Relaxed surfaces of Zr3NiAl2N (Fd-3m)

Miller indices refer to the conventional cell with roughly a = 12.0 Å. A slab's termination, or an adsorbate's site, needn't be the most stable one. Unless it was free, the lattice is the bulk crystal's, which may come from another functional.

A (111) slab (16 Al, 8 N, 8 Ni and 24 Zr atoms), relaxed in r2SCAN with the first 21 atoms held:
56
Lattice="8.4998 0 0 -4.2499 7.361 0 0 0 27.2762" pbc="T T F"
Ni 0 0 11.42
Ni 4.25 0 11.42
Ni -2.125 3.681 11.42
N 2.125 3.681 11.42
Al 6.375 1.227 12.198
Zr 0.511 2.749 12.705
Zr 3.739 2.749 12.705
Zr 2.125 5.544 12.705
Al 2.125 0.324 12.836
Al -0.782 5.359 12.836
Al 5.032 5.359 12.836
Zr 4.761 0.295 14.44
Zr 7.989 0.295 14.44
Zr 6.375 3.091 14.44
N 0 2.454 14.89
N 4.25 2.454 14.89
Ni -2.125 6.134 14.89
N 2.125 6.134 14.89
Zr 2.125 1.817 15.341
Zr 0.511 4.612 15.341
Zr 3.739 4.612 15.341
Zr 0.545 2.768 7.582
Zr 3.705 2.768 7.582
Zr 2.125 5.505 7.582
N 2.125 1.233 7.894
N 0.005 4.904 7.894
N 4.245 4.904 7.894
Ni 6.375 1.227 8.048
Zr -2.125 4.287 8.407
Zr -3.725 7.058 8.407
Zr -0.525 7.058 8.407
Al -0.768 2.01 9.989
Al 5.018 2.01 9.989
Al 2.125 7.021 9.989
Zr 2.125 1.802 10.163
Zr 0.498 4.62 10.163
Zr 3.752 4.62 10.163
Al -2.125 6.134 10.609
Al -2.125 4.573 16.932
Al -3.477 6.915 16.932
Al -0.773 6.915 16.932
Zr -0.528 2.149 17.085
Zr 4.778 2.149 17.085
Zr 2.125 6.744 17.085
Al 2.125 3.681 17.567
Ni 2.125 1.203 18.326
Ni -0.021 4.919 18.326
Ni 4.271 4.919 18.326
N 6.375 1.227 18.51
Al -2.125 6.134 19.146
Zr 4.693 0.256 19.544
Zr 8.057 0.256 19.544
Zr 6.375 3.169 19.544
Al 0.762 2.894 19.719
Al 3.487 2.894 19.719
Al 2.125 5.254 19.719

A (110) slab (24 Al, 12 N, 12 Ni and 36 Zr atoms), relaxed in r2SCAN with the first 28 atoms held:
84
Lattice="8.4998 0 0 0 12.0205 0 0 0 26.4066" pbc="T T F"
Al 2.125 5.457 11.75
Al 6.375 6.563 11.75
Zr 4.761 1.503 12.021
Zr 7.989 1.503 12.021
Zr 0.511 10.518 12.021
Zr 3.739 10.518 12.021
Ni 2.125 3.005 12.532
N 6.375 3.005 12.532
N 2.125 9.015 12.532
Ni 6.375 9.015 12.532
Zr 4.761 4.508 13.043
Zr 7.989 4.508 13.043
Zr 0.511 7.513 13.043
Zr 3.739 7.513 13.043
Al 2.125 0.553 13.314
Al 6.375 11.468 13.314
Ni 0 0 14.657
Ni 4.25 0 14.657
Zr 6.375 2.225 14.657
Al 0.782 2.452 14.657
Al 3.468 2.452 14.657
Zr 2.125 5.23 14.657
N 0 6.01 14.657
N 4.25 6.01 14.657
Zr 6.375 6.79 14.657
Al 5.032 9.568 14.657
Al 7.718 9.568 14.657
Zr 2.125 9.795 14.657
Al 2.125 0.912 7.56
Al 6.375 11.109 7.56
Zr 4.591 4.378 7.931
Zr 8.158 4.378 7.931
Zr 0.341 7.642 7.931
Zr 3.909 7.642 7.931
N 6.375 3.068 8.129
N 2.125 8.953 8.129
Ni 2.125 3.071 8.455
Ni 6.375 8.95 8.455
Zr 4.837 1.501 8.785
Zr 7.913 1.501 8.785
Zr 0.587 10.52 8.785
Zr 3.663 10.52 8.785
Al 2.125 5.523 9.008
Al 6.375 6.497 9.008
N 0 0 10.401
N 4.25 0 10.401
Zr 2.125 0.773 10.382
Al 0.765 3.557 10.446
Al 3.485 3.557 10.446
Zr 6.375 3.845 10.397
Ni 0 6.01 10.395
Ni 4.25 6.01 10.395
Zr 2.125 8.176 10.397
Al 5.014 8.464 10.446
Al 7.735 8.464 10.446
Zr 6.375 11.247 10.382
Al 2.125 0.539 16.026
Al 6.375 11.481 16.026
Zr 4.754 4.506 16.257
Zr 7.996 4.506 16.257
Zr 0.504 7.515 16.257
Zr 3.746 7.515 16.257
Ni 2.125 2.989 16.746
Ni 6.375 9.031 16.746
N 6.375 3.047 16.808
N 2.125 8.973 16.808
Zr 4.772 1.533 17.367
Zr 7.978 1.533 17.367
Zr 0.522 10.487 17.367
Zr 3.728 10.487 17.367
Al 2.125 5.442 17.561
Al 6.375 6.579 17.561
Ni 0 6.01 18.514
Ni 4.25 6.01 18.514
N 0 0 18.747
N 4.25 0 18.747
Zr 6.375 3.921 18.816
Zr 2.125 8.099 18.816
Zr 2.125 0.708 18.937
Al 0.791 3.622 18.869
Al 3.459 3.622 18.869
Al 5.04 8.399 18.869
Al 7.709 8.399 18.869
Zr 6.375 11.312 18.937

A (100) slab (16 Al, 8 N, 8 Ni and 24 Zr atoms), relaxed in r2SCAN with the first 21 atoms held:
56
Lattice="8.4998 0 0 0 8.4998 0 0 0 26.2979" pbc="T T F"
Zr 2.125 0 11.228
Al 2.125 2.907 11.455
Al 2.125 5.593 11.455
N 0 0 12.008
N 4.25 0 12.008
Ni 0 4.25 12.008
Ni 4.25 4.25 12.008
Al 6.375 2.907 12.561
Al 6.375 5.593 12.561
Zr 6.375 0 12.788
Zr 0.511 1.614 13.51
Zr 3.739 1.614 13.51
Zr 0.511 6.886 13.51
Zr 3.739 6.886 13.51
Zr 2.125 4.25 14.233
Al 5.032 4.25 14.46
Al 7.718 4.25 14.46
N 2.125 2.125 15.013
Ni 6.375 2.125 15.013
N 2.125 6.375 15.013
Ni 6.375 6.375 15.013
Zr 4.806 2.623 7.57
Zr 7.943 2.623 7.57
Zr 4.806 5.877 7.57
Zr 7.943 5.877 7.57
Zr 6.375 0 8.322
Al 0.823 0 8.366
Al 3.427 0 8.366
N 6.375 2.179 9.01
N 6.375 6.321 9.01
Ni 2.125 2.049 9.101
Ni 2.125 6.45 9.101
Al 0.778 4.25 9.517
Al 3.472 4.25 9.517
Zr 6.375 4.25 9.82
Zr 4.754 1.617 10.485
Zr 7.996 1.617 10.485
Zr 4.754 6.883 10.485
Zr 7.996 6.883 10.485
Al 5.064 0 15.481
Al 7.686 0 15.481
Zr 2.125 0 15.753
Zr 0.478 2.595 16.587
Zr 3.772 2.595 16.587
Zr 0.478 5.904 16.587
Zr 3.772 5.904 16.587
Zr 6.375 4.25 17.308
Al 6.375 1.319 17.468
Al 6.375 7.181 17.468
Ni 0.111 0 17.703
Ni 4.138 0 17.703
N 0.078 4.25 17.858
N 4.172 4.25 17.858
Al 2.125 1.254 18.515
Al 2.125 7.246 18.515
Zr 2.125 4.25 18.612

A (211) slab (40 Al, 20 N, 20 Ni and 60 Zr atoms), relaxed in r2SCAN with the first 52 atoms held:
140
Lattice="8.4998 0 0 0 20.8201 0 0 0 27.2684" pbc="T T F"
Zr 4.761 1.285 11.476
Zr 7.989 1.285 11.476
Al 2.125 15.296 11.504
Zr 4.761 16.9 11.476
Zr 7.989 16.9 11.476
Al 5.032 8.356 11.632
Al 7.718 8.356 11.632
Zr 2.125 3.02 11.817
Zr 2.125 8.225 11.817
Ni 2.125 0 12.407
N 6.375 0 12.407
Al 6.375 6.163 12.407
N 2.125 10.41 12.407
Ni 6.375 10.41 12.407
Al 6.375 14.657 12.407
Zr 2.125 12.595 12.997
Zr 2.125 17.8 12.997
Al 5.032 12.464 13.183
Al 7.718 12.464 13.183
Zr 4.761 3.92 13.339
Zr 7.989 3.92 13.339
Al 2.125 5.524 13.31
Zr 4.761 19.535 13.339
Zr 7.989 19.535 13.339
Ni 0 6.94 13.634
Ni 4.25 6.94 13.634
N 0 17.35 13.634
N 4.25 17.35 13.634
Zr 0.511 9.96 13.929
Zr 3.739 9.96 13.929
Zr 0.511 15.165 13.929
Zr 3.739 15.165 13.929
Al 6.375 8.356 13.958
Al 0.782 1.416 14.086
Al 3.468 1.416 14.086
Zr 6.375 1.285 14.271
Zr 6.375 16.9 14.271
Ni 2.125 3.47 14.861
N 6.375 3.47 14.861
Al 2.125 7.717 14.861
N 2.125 13.88 14.861
Ni 6.375 13.88 14.861
Al 2.125 20.043 14.861
Zr 6.375 5.655 15.451
Zr 6.375 10.86 15.451
Al 0.782 5.524 15.636
Al 3.468 5.524 15.636
Zr 0.511 12.595 15.793
Zr 3.739 12.595 15.793
Zr 0.511 17.8 15.793
Zr 3.739 17.8 15.793
Al 6.375 19.404 15.764
Al 6.375 20.064 7.677
N 2.125 3.622 7.772
Ni 2.125 13.525 7.822
N 6.375 13.524 7.935
Zr 2.125 5.627 8.126
Zr 2.125 10.739 8.181
Al 5.074 5.75 8.359
Al 7.676 5.75 8.359
Zr 4.623 12.623 8.422
Zr 8.126 12.623 8.422
Al 2.125 19.496 8.387
Zr 4.694 17.929 8.526
Zr 8.055 17.929 8.526
N 4.275 10.404 8.666
N 8.475 10.404 8.666
Al 6.375 1.391 9.026
Zr 0.563 3.018 8.967
Zr 3.687 3.018 8.967
Ni 4.322 20.775 8.988
Ni 8.428 20.775 8.988
Zr 0.517 8.278 9.056
Zr 3.733 8.278 9.056
Al 0.794 15.319 9.164
Al 3.456 15.319 9.164
Zr 6.375 15.127 9.323
Zr 6.375 9.946 9.398
N 6.375 17.332 9.833
N 2.125 6.986 9.932
Al 2.125 0.779 10.002
Ni 6.375 7.036 9.978
Ni 2.125 17.355 9.984
Al 2.125 13.068 10.085
Zr 6.375 3.951 10.551
Zr 6.375 19.495 10.575
Al 6.375 12.434 10.841
Al 0.796 19.372 10.773
Al 3.454 19.372 10.773
Zr 0.519 5.651 10.86
Zr 3.731 5.651 10.86
Zr 0.482 10.867 10.932
Zr 3.768 10.867 10.932
N 0.016 3.455 11.138
N 4.234 3.455 11.138
Ni 4.273 13.873 11.166
Ni 8.477 13.873 11.166
Ni 4.252 0.012 16.07
Ni 8.497 0.012 16.07
N 4.272 10.407 16.141
N 8.478 10.407 16.141
Zr 4.74 2.993 16.349
Zr 8.01 2.993 16.349
Al 2.125 1.437 16.45
Zr 4.762 8.201 16.351
Zr 7.987 8.201 16.351
Al 5.051 15.326 16.498
Al 7.699 15.326 16.498
Zr 2.125 9.962 16.716
Zr 2.125 15.179 16.714
Al 6.375 0.795 17.319
Ni 2.125 6.871 17.298
N 6.375 6.934 17.323
Al 6.375 13.089 17.297
Ni 6.375 17.362 17.309
N 2.125 17.384 17.455
Zr 2.125 19.6 17.767
Zr 2.125 3.923 17.876
Al 4.997 19.395 18.073
Al 7.753 19.395 18.073
Zr 4.773 5.634 18.216
Zr 7.977 5.634 18.216
Zr 4.701 10.855 18.284
Zr 8.049 10.855 18.284
Al 2.125 12.466 18.291
Ni 0.072 13.951 18.297
Ni 4.178 13.951 18.297
N 0.047 3.495 18.585
N 4.203 3.495 18.585
Zr 0.441 16.789 18.742
Zr 3.808 16.789 18.742
Zr 0.498 1.347 18.789
Zr 3.752 1.347 18.789
Al 6.375 15.211 18.887
Zr 6.375 3.185 18.993
Al 0.805 8.169 18.954
Al 3.445 8.169 18.954
Zr 6.375 8.304 19.053
Ni 2.125 10.179 19.211
Al 2.125 14.659 19.608
